Relaxed structures: Pm-3m TaIr3(111) on R-3c LaAlO3(0001)

2 cells of TaIr3(111) on 2 of LaAlO3(0001), with [10-1] along [2-1-10]; the film is strained by −2.7% and −2.7% in the plane and +1.2% along its normal. The learned potential PET-MAD placed the film on the substrate, for up to three pairs of terminations. DFT then relaxed up to 6 Å on each side of the interface, with the rest of the substrate held and the rest of the film rigid, and the same atoms of each slab alone.

The interface (18 Al, 36 Ir, 18 La, 54 O and 12 Ta atoms), relaxed in r2SCAN+rVV10:
138
Lattice="-2.6748 4.6329 0 -8.0244 -4.6329 0 0 0 48" pbc="T T F"
O -5.95 2.6 7.398
La -5.327 -2.929 7.659
O -6.594 -0.942 7.822
O -9.304 -0.268 7.961
Al -8.057 -1.295 8.839
Al -5.385 3.041 8.936
O -2.523 -0.035 9.734
O -6.782 -2.535 9.796
O -9.333 -2.216 9.822
La -10.658 -0.005 9.816
O -4.114 2.171 9.791
O -4.148 -2.184 9.859
La -5.385 -0.006 9.902
O -7.773 -0.012 10.07
Al -2.652 1.532 10.79
Al -5.378 -3.07 10.982
La -8.071 -1.582 12.031
O -5.556 -1.486 11.984
O -3.944 0.643 11.974
O -1.303 0.866 12.014
O -2.798 3.088 11.975
La -2.634 -1.514 12.073
O -9.307 0.681 12.059
O -6.605 1.007 12.087
Al -5.362 0.017 13.105
Al 0 0.002 13.096
O -7.874 -3.089 14.194
La -5.35 -3.089 14.194
O -9.437 -0.902 14.194
O -4.087 -0.902 14.194
O -6.762 -0.642 14.194
O -1.413 -0.642 14.194
O -5.199 1.544 14.194
La -2.675 1.544 14.194
Al -8.024 -1.544 15.283
Al -2.675 -1.544 15.283
O -6.612 -2.186 16.372
O -8.175 0 16.372
La -5.35 0 16.372
O -2.825 0 16.372
La 0 0 16.372
O -6.612 2.186 16.372
O -1.262 2.186 16.372
O -3.937 2.447 16.372
Al -5.35 -3.089 17.46
Al -2.675 1.544 17.46
O -6.762 -3.73 18.549
La -8.024 -1.544 18.549
O -5.199 -1.544 18.549
La -2.675 -1.544 18.549
O -6.762 0.642 18.549
O -1.413 0.642 18.549
O -4.087 0.902 18.549
O -2.524 3.089 18.549
Al -5.35 0 19.638
Al 0 0 19.638
O -8.175 -3.089 20.727
La -5.35 -3.089 20.727
O -6.612 -0.902 20.727
O -9.287 -0.642 20.727
O -3.937 -0.642 20.727
O -5.5 1.544 20.727
La -2.675 1.544 20.727
O -3.937 3.73 20.727
Al -8.01 -1.56 21.818
Al -5.34 3.063 21.834
O -4.041 2.126 22.809
La -8.002 -4.618 22.878
O -6.704 -2.445 22.873
O -9.392 -2.259 22.866
La -5.359 -0.014 22.906
O -4.045 -2.262 22.977
O -2.535 -0.07 22.994
O -7.889 -0.044 22.983
Al -2.668 1.551 23.915
Al -8.034 1.526 24.116
O -2.813 3.112 24.891
La -7.97 -1.519 25.067
O -5.513 -1.501 25.065
O -9.409 0.722 25.054
O -4.062 0.781 25.079
O -1.248 0.949 25.115
La -5.41 3.038 25.144
O -6.644 0.819 25.234
Al -2.625 4.505 26.053
Al -5.355 -0.092 26.178
La -2.695 1.506 26.977
O -9.339 -1.016 27.053
O -3.942 -0.766 27.107
O -3.951 3.868 27.088
Ta -9.154 -0.892 29.007
Ta -3.886 -0.963 29.071
Ir -5.227 1.372 29.246
Ir -7.865 -3.238 29.323
Ir -6.536 -0.88 29.265
Ir -7.837 1.375 29.343
Ir -3.848 3.713 29.267
Ir -2.47 1.377 29.492
Ir -7.87 -1.668 31.529
Ir -5.179 -1.667 31.528
Ta -6.525 0.642 31.499
Ir -5.197 2.967 31.492
Ir -2.515 2.99 31.54
Ir -9.197 0.637 31.552
Ir -3.879 0.633 31.569
Ta -1.147 0.63 31.56
Ir -9.203 -2.447 33.807
Ta -6.531 -2.446 33.788
Ir -10.536 -0.129 33.819
Ir -7.866 -0.132 33.794
Ir -5.194 -0.137 33.811
Ir -2.518 -0.136 33.8
Ir -6.532 2.181 33.794
Ta -3.857 2.185 33.787
Ir -7.869 -3.222 36.074
Ta -9.206 -0.906 36.074
Ir -6.532 -0.906 36.074
Ta -3.857 -0.906 36.074
Ir -7.869 1.411 36.074
Ir -5.194 1.411 36.074
Ir -2.519 1.411 36.074
Ir -3.857 3.727 36.074
Ir -7.868 -1.677 38.332
Ir -5.192 -1.677 38.334
Ir -9.205 0.638 38.332
Ir -3.855 0.638 38.332
Ir -5.194 2.955 38.332
Ir -2.518 2.956 38.334
Ta -6.53 0.639 38.41
Ta -1.181 0.639 38.41
Ir -9.203 -2.466 40.56
Ta -6.527 -2.451 40.554
Ir -10.552 -0.127 40.561
Ir -7.851 -0.128 40.561
Ir -5.203 -0.127 40.561
Ir -2.501 -0.128 40.561
Ir -6.528 2.167 40.56
Ta -3.852 2.182 40.554

The strained slab of Pm-3m TaIr3(111) alone (36 Ir and 12 Ta atoms), relaxed in r2SCAN+rVV10:
48
Lattice="-2.6748 4.6329 0 -8.0244 -4.6329 0 0 0 25.6" pbc="T T F"
Ir -7.875 -3.221 7.156
Ta -9.193 -0.894 7.18
Ir -6.517 -0.867 7.161
Ta -3.844 -0.894 7.18
Ir -7.832 1.411 7.162
Ir -5.2 1.412 7.156
Ir -2.482 1.411 7.162
Ir -3.842 3.766 7.161
Ta -6.515 0.653 9.308
Ta -1.166 0.653 9.308
Ir -7.858 -1.665 9.401
Ir -5.176 -1.663 9.398
Ir -9.194 0.649 9.401
Ir -3.844 0.649 9.401
Ir -5.183 2.968 9.401
Ir -2.501 2.97 9.398
Ir -9.193 -2.439 11.653
Ta -6.518 -2.437 11.686
Ir -10.531 -0.12 11.653
Ir -7.855 -0.121 11.652
Ir -5.182 -0.12 11.653
Ir -2.506 -0.121 11.652
Ir -6.518 2.194 11.653
Ta -3.843 2.196 11.686
Ir -7.857 -3.21 13.93
Ta -9.194 -0.894 13.93
Ir -6.519 -0.894 13.93
Ta -3.845 -0.894 13.93
Ir -7.857 1.423 13.93
Ir -5.182 1.423 13.93
Ir -2.507 1.423 13.93
Ir -3.845 3.739 13.93
Ir -7.856 -1.665 16.188
Ir -5.18 -1.665 16.189
Ir -9.193 0.65 16.188
Ir -3.843 0.65 16.188
Ir -5.181 2.967 16.188
Ir -2.505 2.968 16.189
Ta -6.518 0.651 16.266
Ta -1.168 0.651 16.266
Ir -9.19 -2.454 18.416
Ta -6.515 -2.439 18.41
Ir -10.54 -0.115 18.417
Ir -7.839 -0.116 18.417
Ir -5.19 -0.115 18.417
Ir -2.489 -0.116 18.417
Ir -6.515 2.179 18.416
Ta -3.84 2.194 18.41
